Relaxed structures from a DFT study of Al on Si's site at the 90° Shockley partial in Si (Fd-3m)

They can include metastable forms and reference structures, such as a clean host or a free molecule. Learned potentials proposed many of the starting structures, and made any amorphous part.

The defect in the dipole's cell (AlSi575, charge -1), relaxed in r2SCAN:
576
Lattice="18.8602 -18.9094 0.0129 21.0645 18.9094 -0.0214 0 0 15.3992" pbc="T T T"
Si 19.643 -16.148 0.018
Si 21.83 -15.347 0.019
Si 15.074 -12.995 0.014
Si 21.739 -12.989 0.013
Si 17.294 -12.2 0.017
Si 23.924 -12.16 0.012
Si 10.548 -9.868 0.014
Si 17.264 -9.835 0.012
Si 23.9 -9.819 0.008
Si 19.489 -9.05 0.011
Si 19.521 -6.69 0.011
Si 26.128 -6.698 0
Si 8.258 -5.882 0.01
Si 15.069 -5.897 0.005
Si 21.748 -5.9 0.008
Si 28.341 -5.931 0.023
Si 28.385 -3.587 0.03
Si 15.167 -3.53 0.004
Si 21.855 -3.541 0.007
Si 3.678 -2.755 0.02
Si 17.441 -2.756 0.005
Si 24.09 -2.75 -0.001
Si 17.736 -0.407 0.013
Si 1.082 0.398 0.03
Si 19.974 0.397 -0.005
Si 20.25 2.747 0.01
Si 34.042 2.711 0.022
Si 7.341 2.792 0
Si 13.743 2.894 0.016
Si 29.355 3.421 0.046
Si 22.496 3.542 0.01
Si 36.243 3.55 0.014
Si 15.952 3.604 0.006
Si 29.361 5.824 0.009
Si 16.016 5.939 0.009
Si 22.619 5.901 0.004
Si 31.608 6.639 -0.005
Si 18.227 6.709 0.003
Si 24.867 6.673 0
Si 24.894 9.043 0.003
Si 11.644 9.063 -0.01
Si 18.249 9.056 0.005
Si 13.85 9.826 0.024
Si 20.457 9.848 -0.002
Si 27.124 9.842 0.02
Si 20.422 12.204 -0.003
Si 27.099 12.213 0.007
Si 16.022 12.938 -0.009
Si 22.631 12.995 -0.005
Si 22.535 15.354 -0.007
Si 18.105 16.133 -0.008
Si 3.347 -0.396 0.081
Si 7.629 0.429 0.071
Si 13.827 12.158 0.057
Si 30.6 -2.865 0.165
Si 13.347 0.612 0.263
Si 31.142 -0.628 0.676
Si 11.134 0.617 1.254
Si 33.346 -0.61 1.67
Si 11.718 -3.425 1.806
Si 10.577 2.868 1.759
Si 16.338 -16.144 1.948
Si 18.535 -15.343 1.948
Si 18.426 -12.986 1.939
Si 25.026 -12.958 1.922
Si 13.897 -12.257 1.937
Si 20.632 -12.196 1.937
Si 13.892 -9.864 1.929
Si 20.6 -9.84 1.933
Si 27.188 -9.818 1.906
Si 16.132 -9.063 1.939
Si 29.406 -9.095 1.926
Si 9.43 -9.044 1.941
Si 22.807 -9.04 1.934
Si 29.402 -6.776 1.933
Si 16.167 -6.686 1.941
Si 22.836 -6.69 1.932
Si 9.434 -6.639 1.93
Si 18.414 -5.907 1.937
Si 25.052 -5.907 1.925
Si 11.685 -5.825 1.869
Si 25.143 -3.555 1.926
Si 18.519 -3.543 1.94
Si 33.751 -2.901 1.933
Si 20.771 -2.751 1.929
Si 14.056 -2.702 1.908
Si 21.048 -0.399 1.912
Si 27.614 -0.425 1.879
Si 23.32 0.391 1.861
Si 37.713 0.403 1.918
Si 23.623 2.741 1.915
Si 4.079 2.763 1.933
Si 16.962 2.755 1.938
Si 32.737 3.382 1.929
Si 19.187 3.546 1.936
Si 25.921 3.486 1.906
Si 6.229 3.61 1.904
Si 12.71 3.731 1.92
Si 32.72 5.799 1.918
Si 19.298 5.901 1.929
Si 25.991 5.865 1.917
Si 12.735 6.037 1.93
Si 14.95 6.738 1.934
Si 21.523 6.696 1.927
Si 8.343 6.769 1.862
Si 28.265 9.027 1.936
Si 14.955 9.065 1.945
Si 21.556 9.057 1.927
Si 17.154 9.846 1.93
Si 23.781 9.844 1.925
Si 17.118 12.189 1.929
Si 23.755 12.21 1.924
Si 19.31 12.988 1.923
Si 25.976 13.015 1.93
Si 19.211 15.338 1.917
Si 21.397 16.143 1.917
Si 21.083 18.502 1.929
Si 31.597 -6.017 2.024
Si 4.831 -3.53 1.951
Si 27.359 -2.783 1.957
Si 7.056 -2.705 1.956
Si 14.527 -0.373 2.009
Si 4.479 0.416 2.001
Si 16.745 0.401 1.961
Si 30.381 2.649 2.036
Si 28.255 6.624 1.952
Si 31.578 -3.695 2.095
Si 6.792 -0.338 2.107
Si 29.813 0.339 2.325
Si 11.231 -0.342 3.462
Si 34.254 0.336 3.685
Si 9.468 3.684 3.695
Si 26.091 -9.068 3.839
Si 12.775 -9.034 3.846
Si 26.095 -6.74 3.849
Si 12.791 -6.634 3.824
Si 24.078 -2.757 3.847
Si 10.657 -2.649 3.753
Si 24.297 -0.402 3.822
Si 36.567 -0.416 3.788
Si 1.105 0.406 3.848
Si 26.517 0.37 3.774
Si 33.989 2.704 3.829
Si 13.681 2.782 3.827
Si 22.526 3.538 3.843
Si 36.214 3.531 3.837
Si 22.631 5.903 3.846
Si 9.451 6.009 3.764
Si 24.88 6.679 3.842
Si 24.911 9.057 3.845
Si 20.413 12.194 3.849
Si 27.144 12.252 3.846
Si 22.62 12.985 3.847
Si 22.518 15.342 3.842
Si 18.108 16.146 3.84
Si 19.658 -16.144 3.87
Si 21.84 -15.34 3.871
Si 15.065 -13.012 3.858
Si 21.737 -12.99 3.862
Si 17.289 -12.214 3.861
Si 23.928 -12.192 3.857
Si 10.546 -9.874 3.862
Si 17.263 -9.848 3.859
Si 23.892 -9.849 3.855
Si 19.488 -9.059 3.858
Si 19.522 -6.699 3.856
Si 28.31 -6.039 3.854
Si 15.053 -5.871 3.863
Si 21.747 -5.903 3.855
Si 8.321 -5.805 3.864
Si 28.331 -3.731 3.863
Si 34.818 -3.614 3.884
Si 15.127 -3.493 3.869
Si 21.851 -3.548 3.851
Si 8.308 -3.389 3.854
Si 3.653 -2.762 3.865
Si 17.421 -2.743 3.866
Si 3.335 -0.402 3.872
Si 17.723 -0.393 3.921
Si 13.428 0.425 3.9
Si 19.995 0.396 3.871
Si 20.272 2.748 3.853
Si 26.986 2.7 3.874
Si 7.295 2.894 3.857
Si 15.896 3.554 3.856
Si 29.354 5.819 3.913
Si 15.992 5.906 3.859
Si 31.608 6.63 3.854
Si 18.208 6.688 3.852
Si 11.643 6.773 3.852
Si 18.237 9.038 3.851
Si 11.639 9.092 3.859
Si 13.859 9.811 3.878
Si 20.445 9.838 3.852
Si 27.151 9.858 3.854
Si 13.844 12.132 3.911
Si 16.021 12.954 3.864
Si 30.466 -2.872 4.027
Si 29.327 3.418 3.977
Si 7.703 0.604 4.123
Si 29.908 -0.619 4.533
Si 9.906 0.608 5.124
Si 27.693 -0.614 5.525
Si 10.444 2.852 5.628
Si 11.708 -3.436 5.738
Si 33.411 -0.43 5.718
Si 37.698 0.395 5.708
Si 8.358 6.75 5.714
Si 21.103 18.51 5.744
Si 16.311 -16.153 5.783
Si 18.516 -15.355 5.79
Si 18.415 -12.996 5.789
Si 25.024 -12.943 5.796
Si 13.939 -12.209 5.783
Si 20.624 -12.206 5.788
Si 20.589 -9.851 5.786
Si 13.914 -9.833 5.77
Si 27.195 -9.827 5.759
Si 9.429 -9.05 5.79
Si 22.796 -9.058 5.779
Si 29.401 -9.065 5.794
Si 16.149 -9.048 5.781
Si 16.18 -6.681 5.777
Si 22.818 -6.712 5.781
Si 29.398 -6.743 5.802
Si 9.432 -6.648 5.785
Si 31.604 -6.006 5.842
Si 18.425 -5.905 5.78
Si 25.029 -5.942 5.775
Si 11.679 -5.833 5.763
Si 25.091 -3.607 5.778
Si 4.816 -3.548 5.779
Si 18.533 -3.546 5.778
Si 27.301 -2.897 5.769
Si 20.783 -2.751 5.778
Si 33.703 -2.794 5.786
Si 7.026 -2.708 5.771
Si 14.016 -2.696 5.817
Si 21.065 -0.401 5.789
Si 4.319 0.41 5.823
Si 16.586 0.407 5.843
Si 23.305 0.403 5.771
Si 16.949 2.749 5.781
Si 4.083 2.774 5.784
Si 23.6 2.754 5.78
Si 19.183 3.539 5.772
Si 25.878 3.523 5.784
Si 32.861 3.503 5.787
Si 6.238 3.632 5.801
Si 12.656 3.584 5.754
Si 12.703 5.929 5.762
Si 19.296 5.898 5.775
Si 25.975 5.891 5.78
Si 32.782 5.878 5.776
Si 14.916 6.695 5.785
Si 21.525 6.687 5.772
Si 28.233 6.661 5.813
Si 14.938 9.034 5.801
Si 21.556 9.048 5.772
Si 28.256 9.048 5.787
Si 17.145 9.815 5.778
Si 23.782 9.832 5.772
Si 17.121 12.157 5.775
Si 23.75 12.198 5.768
Si 19.306 12.987 5.773
Si 25.969 12.998 5.768
Si 19.215 15.345 5.768
Si 21.403 16.147 5.768
Si 31.58 -3.686 5.896
Si 6.526 -0.373 5.884
Si 14.263 -0.335 5.945
Si 30.632 2.679 5.877
Si 31.226 0.37 6.18
Si 9.813 -0.373 7.309
Si 26.778 0.332 7.543
Si 10.407 -2.681 7.596
Si 24.454 -0.409 7.64
Si 34.516 0.373 7.605
Si 9.465 3.677 7.588
Si 9.442 6 7.641
Si 19.643 -16.148 7.719
Si 21.83 -15.346 7.72
Si 15.073 -12.995 7.715
Si 21.739 -12.989 7.714
Si 17.294 -12.2 7.716
Si 23.924 -12.16 7.712
Si 10.547 -9.869 7.717
Si 17.263 -9.835 7.712
Si 23.9 -9.819 7.708
Si 12.783 -9.054 7.698
Si 19.488 -9.051 7.71
Si 26.107 -9.037 7.685
Si 12.813 -6.668 7.674
Si 19.52 -6.69 7.71
Si 26.128 -6.698 7.699
Si 8.258 -5.882 7.709
Si 15.069 -5.897 7.704
Si 21.748 -5.9 7.707
Si 28.341 -5.931 7.722
Si 28.386 -3.587 7.731
Si 34.806 -3.632 7.687
Si 8.184 -3.51 7.698
Si 15.167 -3.53 7.703
Si 21.854 -3.541 7.708
Si 3.678 -2.755 7.72
Si 17.44 -2.757 7.703
Si 24.089 -2.752 7.7
Si 17.736 -0.407 7.71
Si 36.724 -0.41 7.665
Si 1.082 0.398 7.731
Si 19.973 0.397 7.691
Si 20.249 2.747 7.699
Si 27.027 2.694 7.674
Si 34.038 2.712 7.709
Si 7.341 2.792 7.702
Si 13.743 2.895 7.716
Si 29.347 3.42 7.736
Si 22.495 3.542 7.697
Si 15.952 3.604 7.706
Si 36.24 3.55 7.697
Si 29.359 5.823 7.727
Si 16.016 5.939 7.709
Si 22.619 5.901 7.702
Si 31.607 6.638 7.702
Si 11.647 6.741 7.683
Si 18.227 6.709 7.702
Si 24.867 6.673 7.71
Si 24.894 9.043 7.702
Si 11.644 9.063 7.691
Si 18.249 9.055 7.705
Si 13.85 9.826 7.726
Si 20.457 9.848 7.698
Si 27.125 9.839 7.709
Si 20.422 12.204 7.697
Si 27.099 12.211 7.696
Si 16.02 12.942 7.69
Si 22.631 12.995 7.695
Si 22.535 15.354 7.694
Si 18.103 16.135 7.691
Si 3.347 -0.396 7.781
Si 7.63 0.429 7.771
Si 13.826 12.159 7.759
Si 30.602 -2.861 7.853
Si 13.348 0.613 7.962
Si 31.127 -0.618 8.364
Si 11.134 0.617 8.954
Si 33.333 -0.602 9.364
Si 11.719 -3.424 9.505
Si 10.578 2.868 9.459
Si 16.325 -16.144 9.643
Si 18.526 -15.345 9.645
Si 18.423 -12.988 9.639
Si 25.025 -12.958 9.622
Si 13.892 -12.257 9.637
Si 20.63 -12.197 9.636
Si 13.893 -9.863 9.63
Si 20.598 -9.841 9.632
Si 27.188 -9.818 9.606
Si 16.132 -9.062 9.638
Si 29.406 -9.093 9.626
Si 9.43 -9.041 9.643
Si 22.806 -9.041 9.634
Si 29.401 -6.774 9.633
Si 16.167 -6.686 9.64
Si 22.836 -6.691 9.631
Si 9.435 -6.637 9.629
Si 18.413 -5.907 9.636
Si 25.051 -5.908 9.625
Si 11.686 -5.822 9.568
Si 25.143 -3.556 9.627
Si 4.832 -3.533 9.649
Si 18.517 -3.543 9.638
Si 33.746 -2.892 9.63
Si 20.767 -2.752 9.628
Si 14.057 -2.7 9.607
Si 21.041 -0.4 9.609
Si 27.615 -0.422 9.592
Si 23.31 0.389 9.56
Si 37.707 0.403 9.617
Si 23.604 2.742 9.604
Si 4.077 2.762 9.634
Si 16.965 2.755 9.635
Si 32.744 3.375 9.611
Si 19.191 3.545 9.631
Si 25.889 3.477 9.618
Si 6.227 3.609 9.605
Si 12.712 3.731 9.621
Si 32.717 5.795 9.625
Si 19.299 5.9 9.628
Si 25.996 5.859 9.622
Si 12.736 6.038 9.63
Si 14.951 6.739 9.634
Si 21.524 6.695 9.627
Si 8.343 6.769 9.562
Si 28.26 9.037 9.626
Si 14.955 9.067 9.646
Si 21.557 9.056 9.626
Si 17.154 9.847 9.629
Si 23.783 9.844 9.625
Si 17.117 12.19 9.628
Si 23.755 12.21 9.623
Si 19.309 12.988 9.623
Si 25.978 13.01 9.626
Si 19.21 15.339 9.616
Si 21.395 16.144 9.616
Si 21.079 18.503 9.627
Si 31.593 -6.007 9.722
Si 27.36 -2.78 9.656
Si 7.056 -2.705 9.656
Si 14.529 -0.372 9.708
Si 4.479 0.415 9.701
Si 16.746 0.401 9.659
Si 30.426 2.648 9.685
Si 28.255 6.647 9.665
Si 31.572 -3.683 9.794
Si 6.791 -0.339 9.806
Si 29.815 0.359 10.017
Si 11.233 -0.341 11.162
Si 34.246 0.337 11.385
Si 9.468 3.685 11.394
Si 26.09 -9.067 11.538
Si 12.781 -9.021 11.546
Si 26.095 -6.74 11.549
Si 12.797 -6.625 11.524
Si 24.064 -2.772 11.546
Si 10.658 -2.648 11.453
Si 24.274 -0.426 11.519
Si 36.56 -0.416 11.486
Si 1.102 0.405 11.547
Si 26.473 0.354 11.471
Si 33.98 2.705 11.531
Si 13.684 2.783 11.527
Si 22.521 3.537 11.543
Si 36.205 3.528 11.536
Si 22.632 5.902 11.546
Si 9.451 6.009 11.463
Si 24.88 6.679 11.542
Si 18.239 9.038 11.55
Si 24.913 9.056 11.545
Si 20.413 12.193 11.548
Si 27.145 12.252 11.546
Si 22.62 12.985 11.546
Si 22.518 15.342 11.541
Si 18.107 16.147 11.539
Si 19.649 -16.145 11.569
Si 21.834 -15.341 11.57
Si 15.061 -13.013 11.558
Si 21.735 -12.99 11.562
Si 17.285 -12.216 11.561
Si 23.927 -12.192 11.557
Si 10.56 -9.863 11.562
Si 17.261 -9.851 11.558
Si 23.891 -9.849 11.555
Si 19.485 -9.063 11.557
Si 19.518 -6.704 11.556
Si 28.309 -6.035 11.554
Si 15.057 -5.865 11.563
Si 21.741 -5.91 11.555
Si 8.322 -5.804 11.563
Si 28.333 -3.728 11.563
Si 21.841 -3.558 11.55
Si 34.816 -3.611 11.58
Si 15.129 -3.489 11.569
Si 8.309 -3.389 11.554
Si 3.653 -2.765 11.564
Si 17.422 -2.741 11.565
Si 3.333 -0.405 11.57
Si 17.723 -0.392 11.62
Si 13.43 0.426 11.6
Si 19.994 0.396 11.571
Si 20.27 2.748 11.553
Si 26.929 2.66 11.567
Si 7.296 2.894 11.556
Si 15.901 3.554 11.556
Si 15.994 5.906 11.558
Si 29.356 5.864 11.613
Si 18.209 6.687 11.552
Si 31.601 6.652 11.553
Si 11.643 6.775 11.551
Si 11.639 9.094 11.558
Si 13.857 9.817 11.578
Si 20.447 9.837 11.551
Si 27.152 9.861 11.554
Si 13.841 12.14 11.61
Si 16.02 12.956 11.562
Si 30.462 -2.854 11.727
Al 29.317 3.4 11.694
Si 7.703 0.604 11.823
Si 29.913 -0.598 12.235
Si 9.907 0.608 12.823
Si 27.689 -0.606 13.211
Si 10.445 2.852 13.327
Si 11.709 -3.434 13.438
Si 33.419 -0.439 13.424
Si 37.695 0.395 13.406
Si 8.357 6.75 13.413
Si 21.1 18.51 13.443
Si 16.301 -16.154 13.487
Si 18.508 -15.357 13.492
Si 18.413 -12.997 13.489
Si 25.024 -12.943 13.495
Si 13.934 -12.21 13.483
Si 20.621 -12.207 13.488
Si 20.588 -9.852 13.485
Si 13.915 -9.832 13.469
Si 27.195 -9.827 13.459
Si 22.796 -9.059 13.479
Si 29.401 -9.063 13.493
Si 9.428 -9.047 13.487
Si 16.149 -9.048 13.481
Si 16.18 -6.681 13.477
Si 22.818 -6.713 13.481
Si 29.398 -6.741 13.501
Si 9.433 -6.646 13.486
Si 31.602 -5.997 13.543
Si 18.425 -5.906 13.48
Si 25.029 -5.941 13.475
Si 11.681 -5.83 13.462
Si 4.816 -3.55 13.48
Si 25.092 -3.606 13.476
Si 18.532 -3.547 13.479
Si 27.302 -2.89 13.467
Si 20.781 -2.752 13.478
Si 33.707 -2.798 13.488
Si 7.026 -2.708 13.47
Si 14.017 -2.694 13.517
Si 21.061 -0.402 13.49
Si 4.318 0.409 13.521
Si 16.588 0.407 13.544
Si 23.298 0.402 13.469
Si 16.953 2.749 13.483
Si 4.081 2.774 13.482
Si 23.585 2.755 13.489
Si 19.187 3.538 13.476
Si 25.853 3.514 13.469
Si 32.871 3.497 13.509
Si 6.237 3.631 13.5
Si 12.658 3.584 13.453
Si 12.704 5.929 13.461
Si 19.297 5.897 13.476
Si 25.981 5.885 13.474
Si 32.779 5.874 13.468
Si 14.916 6.695 13.484
Si 21.525 6.686 13.472
Si 28.232 6.688 13.501
Si 14.938 9.035 13.499
Si 21.557 9.047 13.473
Si 28.25 9.063 13.499
Si 17.146 9.816 13.476
Si 23.783 9.832 13.471
Si 17.121 12.157 13.473
Si 23.75 12.197 13.468
Si 19.306 12.987 13.471
Si 25.971 12.995 13.47
Si 19.214 15.345 13.466
Si 21.402 16.147 13.467
Si 31.577 -3.674 13.596
Si 6.526 -0.373 13.583
Si 14.265 -0.334 13.646
Si 30.676 2.641 13.624
Si 31.244 0.355 13.905
Si 9.813 -0.373 15.008
Si 26.778 0.336 15.232
Si 10.407 -2.681 15.295
Si 24.455 -0.407 15.335
Si 34.522 0.37 15.308
Si 9.465 3.677 15.286
Si 9.442 6 15.34
Si 12.783 -9.054 15.396
Si 26.107 -9.037 15.385
Si 12.813 -6.668 15.374
Si 34.81 -3.637 15.388
Si 8.184 -3.509 15.398
Si 36.728 -0.411 15.367
Si 27.032 2.698 15.352
Si 11.646 6.741 15.381
